Relaxed structures: Fm-3m Ag(100) on R32 Ni3Se2(10-11)

2 cells of Ag(100) on 1 of Ni3Se2(10-11), with [010] along [1-10-1]; the film is strained by +3.2% and +2.0% in the plane and −3.6% along its normal. The learned potential PET-MAD placed the film on the substrate, for up to three pairs of terminations. DFT then relaxed up to 6 Å on each side of the interface, with the rest of the substrate held and the rest of the film rigid, and the same atoms of each slab alone.

The interface (Ag12Ni9Se6), relaxed in r2SCAN+rVV10:
27
Lattice="4.1899 0 0 -0.0483 4.1897 0 0 0 35.84" pbc="T T F"
Se 0.953 0.864 6.665
Ni 0.007 2.937 6.975
Ni 3.053 0.894 7.811
Se 2.983 3.002 8.93
Ni 0.927 4.16 8.905
Se 1.015 1.037 10.955
Ni 4.098 3.101 10.983
Ni 3.093 0.988 12.025
Se 3.03 3.071 13.1
Ni 0.948 4.156 13.057
Se 1.057 1.043 15.145
Ni 4.139 3.118 15.159
Ni 3.131 1.005 16.243
Se 3.1 3.092 17.256
Ni 0.999 4.165 17.295
Ag 2.767 0.48 19.432
Ag 0.703 2.443 19.373
Ag 0.693 0.395 21.344
Ag 2.769 2.504 21.381
Ag 2.791 0.397 23.305
Ag 0.67 2.498 23.304
Ag 0.694 0.401 25.27
Ag 2.765 2.496 25.27
Ag 2.786 0.4 27.246
Ag 0.667 2.495 27.246
Ag 0.69 0.402 29.172
Ag 2.76 2.497 29.172

The strained slab of Fm-3m Ag(100) alone (Ag12), relaxed in r2SCAN+rVV10:
12
Lattice="4.1899 0 0 -0.0483 4.1897 0 0 0 23.04" pbc="T T F"
Ag 2.791 0.396 6.65
Ag 0.671 2.491 6.65
Ag 0.696 0.396 8.582
Ag 2.767 2.49 8.582
Ag 2.792 0.395 10.522
Ag 0.672 2.49 10.522
Ag 0.697 0.395 12.501
Ag 2.768 2.49 12.501
Ag 2.789 0.394 14.477
Ag 0.67 2.489 14.477
Ag 0.693 0.396 16.403
Ag 2.764 2.49 16.403
